Relaxed structures: Hf3Pd5

Films of Hf3Pd5 with (110) faces were cut to different thicknesses. Each has the bulk's composition, and bare surfaces. The in-plane lattice was held at the bulk's, and all atoms relaxed.

The (110) surface of Hf3Pd5 (P4/mmm), 4.8 Å film, relaxed in r2SCAN:
16
Lattice="11.7148 0 0 0 4.842 0 0 0 15.4098" pbc="T T F"
Hf 0 2.421 6.543
Pd 2.979 2.421 6.549
Pd 8.736 2.421 6.549
Pd 1.373 0 6.598
Hf 4.194 0 6.557
Hf 7.521 0 6.557
Pd 10.342 0 6.598
Pd 5.857 2.421 6.72
Pd 5.857 0 8.689
Pd 1.373 2.421 8.812
Pd 10.342 2.421 8.812
Hf 0 0 8.867
Pd 2.979 0 8.861
Pd 8.736 0 8.861
Hf 4.194 2.421 8.853
Hf 7.521 2.421 8.853

The (110) surface of Hf3Pd5 (P4/mmm), 4.8 Å film, relaxed in PBEsol:
16
Lattice="11.5921 0 0 0 4.8196 0 0 0 15.4098" pbc="T T F"
Hf 4.155 0 6.549
Hf 7.437 0 6.549
Hf 0 2.41 6.539
Pd 1.366 0 6.611
Pd 10.226 0 6.611
Pd 2.949 2.41 6.56
Pd 8.643 2.41 6.56
Pd 5.796 2.41 6.719
Pd 5.796 0 8.691
Pd 2.949 0 8.85
Pd 8.643 0 8.85
Pd 1.366 2.41 8.799
Pd 10.226 2.41 8.799
Hf 0 0 8.871
Hf 4.155 2.41 8.861
Hf 7.437 2.41 8.861

The (110) surface of Hf3Pd5 (P4/mmm), 7.2 Å film, relaxed in r2SCAN:
24
Lattice="11.7148 0 0 0 4.842 0 0 0 17.8196" pbc="T T F"
Hf 4.209 0 6.535
Hf 7.506 0 6.535
Pd 1.41 0 6.588
Pd 10.305 0 6.588
Hf 0 2.421 6.559
Pd 2.956 2.421 6.563
Pd 8.759 2.421 6.563
Pd 5.857 2.421 6.696
Hf 0 0 8.91
Pd 2.992 0 8.91
Pd 5.857 0 8.91
Pd 8.723 0 8.91
Pd 1.379 2.421 8.91
Hf 4.207 2.421 8.91
Hf 7.508 2.421 8.91
Pd 10.336 2.421 8.91
Pd 5.857 2.421 11.123
Pd 1.41 0 11.232
Pd 10.305 0 11.232
Hf 4.209 0 11.285
Hf 7.506 0 11.285
Hf 0 2.421 11.26
Pd 2.956 2.421 11.257
Pd 8.759 2.421 11.257

The (110) surface of Hf3Pd5 (P4/mmm), 7.2 Å film, relaxed in PBEsol:
24
Lattice="11.5921 0 0 0 4.8196 0 0 0 17.8196" pbc="T T F"
Hf 4.169 0 6.533
Hf 7.423 0 6.533
Pd 1.405 0 6.607
Pd 10.188 0 6.607
Hf 0 2.41 6.563
Pd 2.921 2.41 6.574
Pd 8.671 2.41 6.574
Pd 5.796 2.41 6.696
Hf 0 0 8.91
Pd 2.969 0 8.91
Pd 5.796 0 8.91
Pd 8.623 0 8.91
Pd 1.37 2.41 8.91
Hf 4.168 2.41 8.91
Hf 7.424 2.41 8.91
Pd 10.222 2.41 8.91
Pd 5.796 2.41 11.123
Pd 1.405 0 11.213
Pd 10.188 0 11.213
Pd 2.921 2.41 11.245
Pd 8.671 2.41 11.245
Hf 4.169 0 11.286
Hf 7.423 0 11.286
Hf 0 2.41 11.257

The (110) surface of Hf3Pd5 (P4/mmm), 9.6 Å film, relaxed in r2SCAN:
32
Lattice="11.7148 0 0 0 4.842 0 0 0 20.2295" pbc="T T F"
Hf 4.197 0 6.5
Hf 7.518 0 6.5
Pd 1.397 0 6.574
Pd 10.318 0 6.574
Hf 0 2.421 6.563
Pd 2.955 2.421 6.563
Pd 8.76 2.421 6.563
Pd 5.857 2.421 6.68
Pd 5.857 0 8.709
Hf 0 0 8.916
Pd 2.985 0 8.887
Pd 8.73 0 8.887
Pd 1.395 2.421 8.902
Hf 4.234 2.421 8.906
Hf 7.48 2.421 8.906
Pd 10.32 2.421 8.902
Pd 1.395 0 11.327
Hf 4.234 0 11.324
Hf 7.48 0 11.324
Pd 10.32 0 11.327
Hf 0 2.421 11.314
Pd 2.985 2.421 11.342
Pd 8.73 2.421 11.342
Pd 5.857 2.421 11.521
Pd 5.857 0 13.549
Hf 0 0 13.667
Pd 2.955 0 13.666
Pd 8.76 0 13.666
Pd 1.397 2.421 13.656
Hf 4.197 2.421 13.729
Hf 7.518 2.421 13.729
Pd 10.318 2.421 13.656

The (110) surface of Hf3Pd5 (P4/mmm), 9.6 Å film, relaxed in PBEsol:
32
Lattice="11.5921 0 0 0 4.8196 0 0 0 20.2295" pbc="T T F"
Hf 4.154 0 6.508
Hf 7.438 0 6.508
Pd 1.392 0 6.597
Pd 10.2 0 6.597
Hf 0 2.41 6.568
Pd 2.921 2.41 6.58
Pd 8.671 2.41 6.58
Pd 5.796 2.41 6.69
Pd 5.796 0 8.735
Hf 0 0 8.923
Pd 2.954 0 8.894
Pd 8.638 0 8.894
Pd 1.387 2.41 8.906
Hf 4.192 2.41 8.914
Hf 7.4 2.41 8.914
Pd 10.205 2.41 8.906
Pd 1.387 0 11.323
Hf 4.192 0 11.315
Hf 7.4 0 11.315
Pd 10.205 0 11.323
Hf 0 2.41 11.307
Pd 2.954 2.41 11.336
Pd 8.638 2.41 11.336
Pd 5.796 2.41 11.494
Pd 5.796 0 13.54
Pd 2.921 0 13.65
Pd 8.671 0 13.65
Pd 1.392 2.41 13.632
Pd 10.2 2.41 13.632
Hf 0 0 13.661
Hf 4.154 2.41 13.722
Hf 7.438 2.41 13.722

The (110) surface of Hf3Pd5 (P4/mmm), 12.0 Å film, relaxed in r2SCAN:
40
Lattice="11.7148 0 0 0 4.842 0 0 0 22.6393" pbc="T T F"
Hf 4.208 0 6.51
Hf 7.507 0 6.51
Pd 2.96 2.421 6.547
Pd 8.755 2.421 6.547
Pd 1.401 0 6.582
Pd 10.314 0 6.582
Hf 0 2.421 6.56
Pd 5.857 2.421 6.672
Pd 5.857 0 8.779
Hf 0 0 8.922
Pd 2.982 0 8.893
Pd 8.732 0 8.893
Pd 1.392 2.421 8.883
Hf 4.22 2.421 8.89
Hf 7.494 2.421 8.89
Pd 10.322 2.421 8.883
Pd 1.419 0 11.32
Hf 4.234 0 11.32
Hf 7.481 0 11.32
Pd 10.296 0 11.32
Hf 0 2.421 11.32
Pd 2.963 2.421 11.32
Pd 5.857 2.421 11.32
Pd 8.752 2.421 11.32
Hf 0 0 13.718
Pd 2.982 0 13.746
Pd 8.732 0 13.746
Hf 4.22 2.421 13.749
Hf 7.494 2.421 13.749
Pd 1.392 2.421 13.756
Pd 10.322 2.421 13.756
Pd 5.857 0 13.86
Pd 5.857 2.421 15.967
Pd 1.401 0 16.057
Hf 4.208 0 16.129
Hf 7.507 0 16.129
Pd 10.314 0 16.057
Hf 0 2.421 16.079
Pd 2.96 2.421 16.092
Pd 8.755 2.421 16.092

The (110) surface of Hf3Pd5 (P4/mmm), 12.0 Å film, relaxed in PBEsol:
40
Lattice="11.5921 0 0 0 4.8196 0 0 0 22.6393" pbc="T T F"
Hf 4.162 0 6.522
Hf 7.43 0 6.522
Pd 1.395 0 6.611
Pd 10.197 0 6.611
Hf 0 2.41 6.572
Pd 2.925 2.41 6.569
Pd 8.667 2.41 6.569
Pd 5.796 2.41 6.684
Pd 5.796 0 8.795
Hf 0 0 8.935
Pd 2.952 0 8.905
Pd 8.64 0 8.905
Pd 1.384 2.41 8.893
Hf 4.179 2.41 8.902
Hf 7.413 2.41 8.902
Pd 10.208 2.41 8.893
Pd 1.413 0 11.32
Hf 4.195 0 11.32
Hf 7.398 0 11.32
Pd 10.179 0 11.32
Hf 0 2.41 11.32
Pd 2.927 2.41 11.32
Pd 5.796 2.41 11.32
Pd 8.665 2.41 11.32
Hf 0 0 13.704
Pd 2.952 0 13.734
Pd 8.64 0 13.734
Pd 1.384 2.41 13.746
Hf 4.179 2.41 13.737
Hf 7.413 2.41 13.737
Pd 10.208 2.41 13.746
Pd 5.796 0 13.844
Pd 1.395 0 16.029
Pd 10.197 0 16.029
Pd 5.796 2.41 15.955
Hf 4.162 0 16.118
Hf 7.43 0 16.118
Hf 0 2.41 16.067
Pd 2.925 2.41 16.071
Pd 8.667 2.41 16.071
